Relaxed structures from a DFT study of a single Ir adatom at a B step (with a triangular microfacet), with Si in every second site of its edge, of Ir(111)

They can include metastable forms and reference structures, such as a clean host or a free molecule. Learned potentials proposed many of the starting structures, and made any amorphous part.

A clean slab (Ir94Si2), relaxed in r2SCAN+rVV10 with the first 48 atoms held:
96
Lattice="10.8442 0 0 0 12.7159 0 0 0 24.9" pbc="T T F"
Ir 0 4.624 2
Ir 2.711 4.624 2
Ir 5.422 4.624 2
Ir 8.133 4.624 2
Ir 1.356 6.936 2.409
Ir 4.067 6.936 2.409
Ir 6.778 6.936 2.409
Ir 9.489 6.936 2.409
Ir 0 9.248 2.817
Ir 2.711 9.248 2.817
Ir 5.422 9.248 2.817
Ir 8.133 9.248 2.817
Ir 1.356 11.56 3.226
Ir 4.067 11.56 3.226
Ir 6.778 11.56 3.226
Ir 9.489 11.56 3.226
Ir 0 1.156 3.635
Ir 2.711 1.156 3.635
Ir 5.422 1.156 3.635
Ir 8.133 1.156 3.635
Ir 1.356 3.468 4.043
Ir 4.067 3.468 4.043
Ir 6.778 3.468 4.043
Ir 9.489 3.468 4.043
Ir 0 5.78 4.452
Ir 2.711 5.78 4.452
Ir 5.422 5.78 4.452
Ir 8.133 5.78 4.452
Ir 1.356 8.092 4.861
Ir 4.067 8.092 4.861
Ir 6.778 8.092 4.861
Ir 9.489 8.092 4.861
Ir 0 10.404 5.27
Ir 2.711 10.404 5.27
Ir 5.422 10.404 5.27
Ir 8.133 10.404 5.27
Ir 1.356 0 5.678
Ir 4.067 0 5.678
Ir 6.778 0 5.678
Ir 9.489 0 5.678
Ir 0 2.312 6.087
Ir 2.711 2.312 6.087
Ir 5.422 2.312 6.087
Ir 8.133 2.312 6.087
Ir 1.356 4.624 6.496
Ir 4.067 4.624 6.496
Ir 6.778 4.624 6.496
Ir 9.489 4.624 6.496
Ir 0 6.932 6.874
Ir 2.711 6.932 6.874
Ir 5.422 6.932 6.874
Ir 8.133 6.932 6.874
Ir 1.356 9.238 7.303
Ir 4.067 9.236 7.306
Ir 6.778 9.238 7.303
Ir 9.489 9.236 7.306
Ir 2.713 11.56 7.688
Ir 5.42 11.56 7.688
Ir 8.135 11.56 7.688
Ir 10.842 11.56 7.688
Ir 1.356 1.145 8.104
Ir 6.778 1.145 8.104
Ir 4.067 1.151 8.117
Ir 9.489 1.151 8.117
Ir 2.713 3.448 8.501
Ir 5.42 3.448 8.501
Ir 8.135 3.448 8.501
Ir 10.842 3.448 8.501
Ir 1.356 5.79 8.915
Ir 4.067 5.786 8.912
Ir 6.778 5.79 8.915
Ir 9.489 5.786 8.912
Ir 2.714 8.138 9.412
Ir 5.42 8.138 9.412
Ir 8.136 8.138 9.412
Ir 10.842 8.138 9.412
Ir 4.067 10.434 9.7
Ir 9.489 10.434 9.7
Ir 1.356 10.454 9.716
Ir 6.778 10.454 9.716
Ir 0.005 0.011 10.111
Ir 2.706 0.011 10.111
Ir 5.427 0.011 10.111
Ir 8.128 0.011 10.111
Ir 1.356 2.3 10.514
Ir 4.067 2.337 10.512
Ir 6.778 2.3 10.514
Ir 9.489 2.337 10.512
Ir 0.026 4.581 10.908
Ir 2.685 4.581 10.908
Ir 5.449 4.581 10.908
Ir 8.107 4.581 10.908
Si 4.067 6.735 11.162
Si 9.489 6.735 11.162
Ir 1.356 6.841 11.285
Ir 6.778 6.841 11.285

A clean slab (Ir94Si2), relaxed in PBEsol with the first 48 atoms held:
96
Lattice="10.834 0 0 0 12.704 0 0 0 24.8766" pbc="T T F"
Ir 0 4.62 1.998
Ir 2.708 4.62 1.998
Ir 5.417 4.62 1.998
Ir 8.125 4.62 1.998
Ir 1.354 6.929 2.406
Ir 4.063 6.929 2.406
Ir 6.771 6.929 2.406
Ir 9.48 6.929 2.406
Ir 0 9.239 2.815
Ir 2.708 9.239 2.815
Ir 5.417 9.239 2.815
Ir 8.125 9.239 2.815
Ir 1.354 11.549 3.223
Ir 4.063 11.549 3.223
Ir 6.771 11.549 3.223
Ir 9.48 11.549 3.223
Ir 0 1.155 3.631
Ir 2.708 1.155 3.631
Ir 5.417 1.155 3.631
Ir 8.125 1.155 3.631
Ir 1.354 3.465 4.04
Ir 4.063 3.465 4.04
Ir 6.771 3.465 4.04
Ir 9.48 3.465 4.04
Ir 0 5.775 4.448
Ir 2.708 5.775 4.448
Ir 5.417 5.775 4.448
Ir 8.125 5.775 4.448
Ir 1.354 8.084 4.856
Ir 4.063 8.084 4.856
Ir 6.771 8.084 4.856
Ir 9.48 8.084 4.856
Ir 0 10.394 5.265
Ir 2.708 10.394 5.265
Ir 5.417 10.394 5.265
Ir 8.125 10.394 5.265
Ir 1.354 0 5.673
Ir 4.063 0 5.673
Ir 6.771 0 5.673
Ir 9.48 0 5.673
Ir 0 2.31 6.081
Ir 2.708 2.31 6.081
Ir 5.417 2.31 6.081
Ir 8.125 2.31 6.081
Ir 1.354 4.62 6.49
Ir 4.063 4.62 6.49
Ir 6.771 4.62 6.49
Ir 9.48 4.62 6.49
Ir 0 6.927 6.87
Ir 2.708 6.927 6.87
Ir 5.417 6.927 6.87
Ir 8.125 6.927 6.87
Ir 1.354 9.23 7.297
Ir 4.063 9.228 7.298
Ir 6.771 9.23 7.297
Ir 9.48 9.228 7.298
Ir 2.71 11.55 7.682
Ir 5.415 11.55 7.682
Ir 8.127 11.55 7.682
Ir 10.832 11.55 7.682
Ir 1.354 1.146 8.096
Ir 6.771 1.146 8.096
Ir 4.063 1.15 8.106
Ir 9.48 1.15 8.106
Ir 2.711 3.446 8.493
Ir 5.415 3.446 8.493
Ir 8.128 3.446 8.493
Ir 10.832 3.446 8.493
Ir 1.354 5.782 8.905
Ir 4.063 5.779 8.902
Ir 6.771 5.782 8.905
Ir 9.48 5.779 8.902
Ir 2.71 8.129 9.398
Ir 5.416 8.129 9.398
Ir 8.127 8.129 9.398
Ir 10.833 8.129 9.398
Ir 1.354 10.444 9.704
Ir 4.063 10.425 9.69
Ir 6.771 10.444 9.704
Ir 9.48 10.425 9.69
Ir 0.004 0.011 10.099
Ir 2.704 0.011 10.099
Ir 5.421 0.011 10.099
Ir 8.121 0.011 10.099
Ir 1.354 2.297 10.502
Ir 4.063 2.33 10.5
Ir 6.771 2.297 10.502
Ir 9.48 2.33 10.5
Ir 0.026 4.572 10.895
Ir 2.682 4.572 10.895
Ir 5.443 4.572 10.895
Ir 8.099 4.572 10.895
Si 4.063 6.73 11.16
Si 9.48 6.73 11.16
Ir 1.354 6.83 11.271
Ir 6.771 6.83 11.271

A clean slab (Ir94Si2), relaxed in RPBE with the first 48 atoms held:
96
Lattice="10.9924 0 0 0 12.8898 0 0 0 25.2404" pbc="T T F"
Ir 0 4.687 2.027
Ir 2.748 4.687 2.027
Ir 5.496 4.687 2.027
Ir 8.244 4.687 2.027
Ir 1.374 7.031 2.442
Ir 4.122 7.031 2.442
Ir 6.87 7.031 2.442
Ir 9.618 7.031 2.442
Ir 0 9.374 2.856
Ir 2.748 9.374 2.856
Ir 5.496 9.374 2.856
Ir 8.244 9.374 2.856
Ir 1.374 11.718 3.27
Ir 4.122 11.718 3.27
Ir 6.87 11.718 3.27
Ir 9.618 11.718 3.27
Ir 0 1.172 3.685
Ir 2.748 1.172 3.685
Ir 5.496 1.172 3.685
Ir 8.244 1.172 3.685
Ir 1.374 3.515 4.099
Ir 4.122 3.515 4.099
Ir 6.87 3.515 4.099
Ir 9.618 3.515 4.099
Ir 0 5.859 4.513
Ir 2.748 5.859 4.513
Ir 5.496 5.859 4.513
Ir 8.244 5.859 4.513
Ir 1.374 8.203 4.927
Ir 4.122 8.203 4.927
Ir 6.87 8.203 4.927
Ir 9.618 8.203 4.927
Ir 0 10.546 5.342
Ir 2.748 10.546 5.342
Ir 5.496 10.546 5.342
Ir 8.244 10.546 5.342
Ir 1.374 0 5.756
Ir 4.122 0 5.756
Ir 6.87 0 5.756
Ir 9.618 0 5.756
Ir 0 2.344 6.17
Ir 2.748 2.344 6.17
Ir 5.496 2.344 6.17
Ir 8.244 2.344 6.17
Ir 1.374 4.687 6.585
Ir 4.122 4.687 6.585
Ir 6.87 4.687 6.585
Ir 9.618 4.687 6.585
Ir 0 7.026 6.966
Ir 2.748 7.026 6.966
Ir 5.496 7.026 6.966
Ir 8.244 7.026 6.966
Ir 1.374 9.364 7.4
Ir 4.122 9.361 7.404
Ir 6.87 9.364 7.4
Ir 9.618 9.361 7.404
Ir 2.75 11.719 7.789
Ir 5.494 11.719 7.789
Ir 8.246 11.719 7.789
Ir 10.99 11.719 7.789
Ir 1.374 1.163 8.211
Ir 4.122 1.168 8.224
Ir 6.87 1.163 8.211
Ir 9.618 1.168 8.224
Ir 2.751 3.497 8.614
Ir 5.494 3.497 8.614
Ir 8.247 3.497 8.614
Ir 10.99 3.497 8.614
Ir 1.374 5.87 9.034
Ir 4.122 5.866 9.032
Ir 6.87 5.87 9.034
Ir 9.618 5.866 9.032
Ir 2.75 8.252 9.542
Ir 5.494 8.252 9.542
Ir 8.246 8.252 9.542
Ir 10.99 8.252 9.542
Ir 1.374 10.599 9.843
Ir 4.122 10.579 9.828
Ir 6.87 10.599 9.843
Ir 9.618 10.579 9.828
Ir 0.005 0.011 10.245
Ir 2.743 0.011 10.245
Ir 5.502 0.011 10.245
Ir 8.239 0.011 10.245
Ir 1.374 2.33 10.654
Ir 6.87 2.33 10.654
Ir 4.122 2.367 10.652
Ir 9.618 2.367 10.652
Ir 0.027 4.638 11.055
Ir 2.721 4.638 11.055
Ir 5.524 4.638 11.055
Ir 8.217 4.638 11.055
Si 4.122 6.82 11.309
Si 9.618 6.82 11.309
Ir 1.374 6.928 11.44
Ir 6.87 6.928 11.44
